Relaxed structures: F-43m ScNiBi(110) on F-43m AlSb(110)

1 cell of ScNiBi(110) on 1 of AlSb(110), with [1-10] along [1-10]; the film is strained by −0.5% and −0.5% in the plane and +0.5% along its normal. The learned potential PET-MAD placed the film on the substrate, for up to three pairs of terminations. DFT then relaxed up to 6 Å on each side of the interface, with the rest of the substrate held and the rest of the film rigid, and the same atoms of each slab alone.

The interface (11 Al, 11 Bi, 11 Ni, 11 Sb and 11 Sc atoms), relaxed in r2SCAN+rVV10:
55
Lattice="4.3594 0 0 0 6.1652 0 0 0 60.48" pbc="T T F"
Sb 2.175 1.735 7.05
Al 4.353 0.486 7.86
Al 2.182 3.056 9.378
Sb 0.002 4.606 9.516
Sb 2.181 1.57 11.631
Al 4.359 0.02 11.676
Al 2.18 3.083 13.833
Sb 0 4.624 13.833
Al 0 0 16.013
Sb 2.18 1.541 16.013
Al 2.18 3.083 18.193
Sb 0 4.624 18.193
Al 0 0 20.372
Sb 2.18 1.541 20.372
Al 2.18 3.083 22.552
Sb 0 4.624 22.552
Al 4.354 0.015 24.701
Sb 2.174 1.545 24.737
Sb 4.35 4.585 26.831
Al 2.17 3.056 26.94
Al 4.346 6.122 28.95
Sb 2.166 1.636 29.188
Ni 2.164 3.01 31.349
Bi 4.344 4.591 31.273
Sc 4.344 1.562 31.388
Bi 2.164 1.515 33.535
Sc 2.164 4.599 33.472
Ni 4.344 6.152 33.487
Sc 4.343 1.525 35.704
Ni 2.164 3.061 35.695
Bi 4.344 4.608 35.686
Bi 2.164 1.524 37.888
Sc 2.164 4.603 37.887
Ni 4.343 6.144 37.887
Sc 4.344 1.52 40.089
Ni 2.164 3.062 40.089
Bi 4.343 4.607 40.09
Bi 2.164 1.524 42.292
Sc 2.164 4.603 42.291
Ni 4.343 6.144 42.291
Sc 4.344 1.52 44.494
Ni 2.164 3.062 44.493
Bi 4.343 4.607 44.494
Bi 2.164 1.524 46.697
Sc 2.164 4.603 46.696
Ni 4.343 6.144 46.696
Sc 4.344 1.52 48.876
Ni 2.164 3.065 48.871
Bi 4.343 4.605 48.889
Bi 2.162 1.503 51.05
Sc 2.165 4.598 51.128
Ni 4.343 6.134 51.087
Ni 2.162 3.157 53.082
Sc 4.343 1.622 53.155
Bi 4.343 4.662 53.464

The strained slab of F-43m ScNiBi(110) alone (11 Bi, 11 Ni and 11 Sc atoms), relaxed in r2SCAN+rVV10:
33
Lattice="4.3594 0 0 0 6.1652 0 0 0 35.84" pbc="T T F"
Bi 4.341 4.726 6.717
Sc 4.341 1.653 7.071
Ni 2.162 3.146 7.131
Ni 4.341 0.006 9.123
Sc 2.162 4.586 9.081
Bi 2.161 1.489 9.161
Sc 4.341 1.521 11.33
Ni 2.161 3.05 11.334
Bi 4.341 4.603 11.306
Bi 2.161 1.509 13.514
Sc 2.162 4.588 13.514
Ni 4.341 6.129 13.513
Sc 4.341 1.505 15.716
Ni 2.161 3.047 15.715
Bi 4.341 4.592 15.716
Bi 2.161 1.509 17.918
Sc 2.162 4.588 17.918
Ni 4.341 6.129 17.918
Sc 4.341 1.505 20.12
Ni 2.161 3.047 20.12
Bi 4.341 4.592 20.121
Bi 2.161 1.509 22.323
Sc 2.162 4.588 22.322
Ni 4.341 6.129 22.322
Sc 4.342 1.504 24.503
Ni 2.161 3.05 24.498
Bi 4.34 4.589 24.515
Bi 2.159 1.488 26.677
Ni 4.341 6.119 26.713
Sc 2.162 4.583 26.754
Ni 2.16 3.141 28.708
Sc 4.34 1.607 28.782
Bi 4.34 4.647 29.091
